Relaxed point defects in Ba3CaRu2O9 (P63/mmc)

Each is one defect in a periodic cell, named by the atoms that it adds and removes. Nearby atoms may have rearranged, and its site needn't be the most stable one. Unless it was free, the lattice is the bulk crystal's, which may come from another functional.

One interstitial Co atom (Ba18Ca6CoO54Ru12, net moment 1 μB), relaxed in r2SCAN with the lattice free:
91
Lattice="8.882 5.12 0.0783 -0.0069 10.252 -0.0783 0.1891 -0.1092 14.7006" pbc="T T T"
Ca 0.001 0.007 0.008
Ca 2.947 5.11 0.008
Ca 5.911 10.245 0.008
O 1.24 6.103 1.118
O 4.214 11.225 1.125
O 7.17 6.11 1.196
Ba 8.869 8.537 1.342
O 1.473 0.972 1.411
O 2.848 3.353 1.411
Ba 5.888 3.425 1.442
O 4.416 6.088 1.4
O 5.784 8.488 1.406
Ba 2.924 8.555 1.364
O 7.37 11.234 1.406
O 8.763 13.618 1.4
Ru 5.864 6.849 2.331
Ru 8.828 11.984 2.331
Ru 2.929 1.719 2.381
O 1.362 7.578 3.546
O 2.997 10.355 3.539
O 4.359 12.714 3.539
O 5.953 5.266 3.624
O 7.26 7.567 3.626
Ba 5.855 10.277 3.599
O 8.905 10.416 3.626
Ba 3.006 5.099 3.662
Ba 8.915 15.334 3.662
O 1.662 2.45 3.8
O 4.606 7.544 3.788
O 7.597 12.726 3.788
Ru 3.072 11.884 4.926
Ru 5.987 6.727 5.034
Ru 0.114 6.818 4.955
Ba 8.684 8.644 5.541
O 1.537 5.986 5.88
Ba 3.07 8.532 5.942
O 4.486 11.068 5.882
Ba 5.974 13.563 5.942
O 7.419 5.911 5.958
O 0.193 8.378 5.985
O 4.676 5.879 6.064
O 6.009 8.304 6.095
O 7.641 11.13 6.095
O 1.704 0.978 6.264
O 2.958 3.15 6.264
Co 1.565 2.506 7.365
Ca 3.062 5.082 7.359
Ca 6.011 10.188 7.36
Ca 8.958 15.294 7.359
O 0.203 1.834 8.485
O 1.466 4.022 8.485
O 4.378 9.248 8.624
O 6.008 12.071 8.624
O 7.353 4.24 8.731
O 2.95 6.879 8.653
O 4.613 4.219 8.837
Ba 6.044 6.812 8.784
O 1.599 9.262 8.758
O 7.543 9.303 8.825
Ba 8.95 11.846 8.784
Ba 3.329 11.736 9.174
Ru 3.024 8.438 9.684
Ru 6.039 3.397 9.763
Ru 8.948 8.492 9.8
O 1.485 2.552 10.936
O 4.421 7.653 10.933
O 7.411 12.832 10.933
Ba 3.097 5.04 11.052
O 1.773 7.677 11.091
O 3.11 9.962 11.089
Ba 6.161 10.101 11.118
O 4.756 12.813 11.089
Ba 9.012 15.285 11.052
O 6.073 4.861 11.17
O 7.651 7.665 11.177
O 9.016 10.029 11.177
Ru 0.208 3.29 12.335
Ru 3.185 8.395 12.386
Ru 6.15 13.531 12.386
O 0.283 1.659 13.313
O 1.658 4.04 13.313
Ba 0.207 6.704 13.272
O 3.249 6.764 13.32
O 4.641 9.148 13.312
O 6.226 11.893 13.312
O 7.595 14.291 13.32
Ba 6.132 6.703 13.35
Ba 3.141 11.844 13.364
O 1.89 9.159 13.518
O 4.848 4.019 13.597
O 7.793 9.159 13.587
